Relaxed structures from a DFT study of these cases:
- an O dangling bond (backed by one Si) with added H near the interface of SiO2 on the polar faces of 4H-SiC
- an O dangling bond (backed by one Si) near the interface of SiO2 on the polar faces of 4H-SiC

They can include metastable forms and reference structures, such as a clean host or a free molecule. Learned potentials proposed many of the starting structures, and made any amorphous part.

A periodic cell (C91H8O63Si120), relaxed in r2SCAN:
282
Lattice="11.0972 0 0 -0.4268 11.089 0 -0.8096 0.6209 25.9901" pbc="T T T"
C 4.056 4.634 0.498
C 4.925 1.634 0.643
C 3.166 7.624 0.618
C 7.955 1.04 0.728
C 0.968 5.3 0.719
C 6.154 6.862 0.692
C 8.272 9.025 0.695
C 2.312 10.559 0.75
C 10.845 0.111 0.753
C 1.881 2.381 0.751
C 10.009 3.05 0.775
C 7.028 3.888 0.769
C 9.179 6.065 0.806
C 0.179 8.288 0.793
C 5.297 9.815 0.777
Si 3.62 2.898 1.229
Si 2.75 5.852 1.163
Si 6.591 2.174 1.34
Si 5.734 5.129 1.287
Si 7.85 7.319 1.345
Si 4.873 8.084 1.326
Si 1.891 8.817 1.335
Si 7.028 10.32 1.263
Si 1.454 0.66 1.371
Si 0.601 3.578 1.375
Si 8.733 4.316 1.382
Si -0.229 6.584 1.427
Si 9.979 9.498 1.369
Si 4.028 11.041 1.356
Si 9.628 1.364 1.486
C 2.748 5.843 3.118
C 6.591 2.15 3.227
C 3.616 2.898 3.156
C 5.725 5.111 3.187
C 7.872 7.318 3.227
C 4.875 8.071 3.209
C 1.902 8.804 3.224
C 7.031 10.311 3.184
C 4.031 11.035 3.234
C 1.465 0.668 3.251
C 9.599 1.387 3.321
C 0.616 3.608 3.254
C 8.732 4.355 3.254
C -0.224 6.571 3.28
C 9.997 9.52 3.251
Si 5.307 3.386 3.836
Si 2.337 4.125 3.815
Si 7.435 5.593 3.848
Si 4.446 6.34 3.817
Si 1.494 7.072 3.845
Si 6.589 8.57 3.83
Si 6.168 0.428 3.854
Si 3.181 1.178 3.851
Si 0.207 1.895 3.913
Si 8.295 2.632 3.883
Si 10.442 4.843 3.885
Si 9.579 7.804 3.882
Si 3.603 9.306 3.859
Si 0.616 10.026 3.873
Si 8.723 10.75 3.891
C 6.168 0.417 5.748
C 5.311 3.381 5.738
C 2.341 4.126 5.728
C 7.44 5.596 5.74
C 4.452 6.343 5.723
C 1.492 7.074 5.741
C 6.588 8.566 5.73
C 3.182 1.173 5.754
C 0.199 1.897 5.788
C 8.295 2.632 5.764
C 10.441 4.85 5.764
C 9.583 7.808 5.764
C 3.606 9.304 5.754
C 0.62 10.03 5.768
C 8.723 10.755 5.772
Si 1.48 0.669 6.4
Si 9.578 1.396 6.383
Si 6.584 2.138 6.375
Si 3.611 2.893 6.383
Si 0.638 3.629 6.378
Si 8.726 4.361 6.37
Si 5.728 5.111 6.358
Si 2.761 5.845 6.378
Si -0.218 6.579 6.368
Si 7.863 7.328 6.36
Si 4.883 8.067 6.368
Si 1.906 8.799 6.386
Si 10.009 9.532 6.395
Si 7.014 10.278 6.392
Si 4.036 11.027 6.387
C 8.731 4.36 8.246
C 5.727 5.114 8.242
C -0.213 6.585 8.244
C 7.862 7.335 8.236
C 1.479 0.673 8.289
C 9.577 1.394 8.255
C 6.581 2.13 8.258
C 3.614 2.888 8.283
C 0.644 3.631 8.256
C 2.76 5.845 8.277
C 4.886 8.067 8.264
C 1.907 8.8 8.277
C 10.011 9.538 8.28
C 7.014 10.283 8.284
C 4.035 11.024 8.284
Si 6.993 3.861 8.839
Si 9.163 6.117 8.828
Si 7.874 0.921 8.916
Si 4.883 1.655 8.939
Si 1.91 2.404 8.925
Si 10.039 3.11 8.851
Si 4.034 4.611 8.919
Si 1.053 5.35 8.911
Si 6.164 6.834 8.889
Si 3.188 7.569 8.917
Si 0.198 8.304 8.902
Si 8.297 9.049 8.904
Si 5.309 9.787 8.922
Si 2.332 10.526 8.916
Si -0.664 11.269 8.909
C 10.052 3.099 10.713
C 6.986 3.852 10.691
C 9.163 6.123 10.677
C 7.879 0.926 10.827
C 1.909 2.413 10.831
C 4.039 4.612 10.827
C 1.053 5.348 10.82
C 6.167 6.833 10.787
C 3.193 7.572 10.824
C 0.195 8.3 10.794
C 8.297 9.049 10.799
C 5.311 9.788 10.828
C 2.329 10.528 10.804
C -0.666 11.278 10.801
C 4.882 1.654 10.87
Si 8.733 4.358 11.109
Si 1.475 0.678 11.415
Si 5.772 5.096 11.396
Si -0.256 6.566 11.402
Si 7.883 7.303 11.394
Si 1.897 8.805 11.427
Si 10.015 9.548 11.404
Si 7.022 10.283 11.445
Si 9.589 1.43 11.459
Si 6.608 2.168 11.457
Si 3.601 2.903 11.506
Si 0.605 3.627 11.459
Si 2.765 5.848 11.459
Si 4.902 8.064 11.468
Si 4.023 11.002 11.485
C 8.74 4.343 12.833
C 1.48 0.681 13.269
C 5.816 5.083 13.279
C -0.283 6.539 13.305
C 7.902 7.275 13.291
C 1.878 8.803 13.304
C 10.018 9.563 13.274
C 7.024 10.283 13.334
C 9.588 1.458 13.434
C 6.622 2.18 13.391
C 0.567 3.635 13.408
C 2.785 5.864 13.367
C 4.921 8.058 13.412
C 4.023 10.985 13.41
C 3.584 2.922 13.473
Si 7.639 5.442 13.809
Si 8.362 2.882 13.894
Si 10.197 4.797 13.86
Si 4.556 6.302 13.932
Si 1.422 7.078 13.905
Si 9.598 7.82 13.856
Si 0.617 10.055 13.901
Si 8.732 10.785 13.941
Si 6.174 0.431 13.97
Si 3.162 1.147 13.981
Si 0.231 1.884 14.002
Si 5.35 3.415 13.972
Si 2.248 4.198 14.046
Si 6.664 8.531 13.971
Si 3.559 9.221 14.038
C 8.722 4.412 15.158
H 1.26 7.149 15.352
O 9.539 7.948 15.489
O 0.656 10.231 15.549
O 6.072 0.435 15.589
O 2.959 1.015 15.615
O 0.453 1.7 15.641
O 5.516 3.626 15.607
O 4.795 6.167 15.565
O 6.987 8.564 15.607
O 8.731 10.521 15.572
O 2.005 4.486 15.666
O 3.334 8.944 15.658
Si 8.487 9.011 16.137
Si 1.503 0.577 16.229
H 8.707 4.446 16.244
Si 5.193 4.917 16.531
Si 6.271 0.735 17.147
Si 2.407 5.139 17.099
O 2.437 6.755 17.108
Si 3.078 8.25 17.114
O 7.558 1.705 17.298
O 3.888 4.581 17.426
O 6.288 5.273 17.663
O 8.754 8.958 17.706
O 1.628 0.442 17.842
O 4.963 1.49 17.755
O 4.535 8.173 17.8
O 6.088 10.389 17.872
O 10.041 1.462 18.078
O 2.086 9.121 18.057
O 1.508 4.58 18.328
Si 8.621 2.127 18.433
H -0.278 1.789 18.54
O 8.758 3.75 18.522
Si 5.582 9.054 18.643
O 8.963 6.468 18.679
Si 8.396 7.972 18.93
Si 1.477 10.335 18.937
O 6.783 8.047 19.047
Si 4.587 2.222 19.154
O 3.015 2.6 19.269
Si 5.901 5.051 19.263
O 5.491 3.503 19.451
Si 8.725 5.067 19.472
Si 1.912 3.707 19.644
H 4.863 5.96 19.736
O 0.062 10.034 19.652
O 8.042 1.5 19.82
O 4.862 9.55 19.989
O 7.257 5.227 20.134
O 0.541 2.977 20.159
O 2.51 10.67 20.163
O 4.973 1.16 20.3
O 9.061 8.561 20.267
O 9.831 4.861 20.628
Si 4.062 10.761 20.673
Si 10.079 9.689 20.806
O 2.44 4.652 20.875
Si 8.632 1.166 21.283
Si -0.502 3.587 21.278
O 9.21 10.978 21.265
O 9.543 2.454 21.7
O 1.043 6.697 21.746
O -0.242 9.033 22.07
Si 1.653 5.251 22.17
O 4.515 10.664 22.228
O 7.347 0.935 22.253
O 0.428 4.196 22.476
Si 0.188 7.642 22.75
Si 5.608 11.518 23.085
O 9.962 6.795 23.194
O 2.529 5.517 23.503
O 5.205 1.565 23.841
O 1.14 7.921 24.035
O 8.833 4.46 24.089
O 4.097 3.7 24.217
O 9.761 2.033 24.306
O 5.076 5.989 24.305
O 3.933 8.182 24.261
O 6.676 8.243 24.271
O 2.383 10.119 24.327
O 8.697 10.38 24.322
O 6.142 10.643 24.32
O -0.009 11.233 24.325
O 2.607 1.587 24.363
Si 9.587 5.878 24.466
Si 3.675 5.178 24.605
Si 4.06 2.207 24.752
Si 5.318 7.513 24.814
Si 2.438 8.563 24.759
Si 7.311 9.667 24.834
Si 1.491 11.318 24.898
Si 9.625 11.626 24.88
Si 8.795 3.122 25.038
O 7.443 2.139 25.318
O -0.095 5.667 25.277
O 8.544 6.764 25.346
H 0.991 3.014 25.646
H 6.251 4.497 25.664
H -0.65 8.862 25.688
H 4.454 10.447 25.675
